Relaxed structures: Im-3m Fe(110) on F-43m AlP(110)

4 cells of Fe(110) on 1 of AlP(110), with [1-10] along [1-10]; the film is strained by −4.3% and −4.3% in the plane and +4.8% along its normal. The learned potential PET-MAD placed the film on the substrate, for up to three pairs of terminations. DFT then relaxed up to 6 Å on each side of the interface, with the rest of the substrate held and the rest of the film rigid, and the same atoms of each slab alone.

The strained slab of Im-3m Fe(110) alone (Fe24), relaxed in r2SCAN+rVV10:
24
Lattice="3.8633 0 0 0 5.4636 0 0 0 24" pbc="T T F"
Fe 3.803 1.308 6.816
Fe 1.871 2.674 6.816
Fe 3.803 4.04 6.816
Fe 1.871 5.406 6.816
Fe 1.871 1.308 8.886
Fe 3.803 2.674 8.886
Fe 1.871 4.04 8.886
Fe 3.803 5.406 8.886
Fe 3.803 1.308 10.97
Fe 1.871 2.674 10.97
Fe 3.803 4.04 10.97
Fe 1.871 5.406 10.97
Fe 1.871 1.308 13.057
Fe 3.803 2.674 13.057
Fe 1.871 4.04 13.057
Fe 3.803 5.406 13.057
Fe 3.803 1.308 15.172
Fe 1.871 2.674 15.172
Fe 3.803 4.04 15.172
Fe 1.871 5.406 15.172
Fe 1.871 1.308 17.286
Fe 3.803 2.674 17.286
Fe 1.871 4.04 17.286
Fe 3.803 5.406 17.286
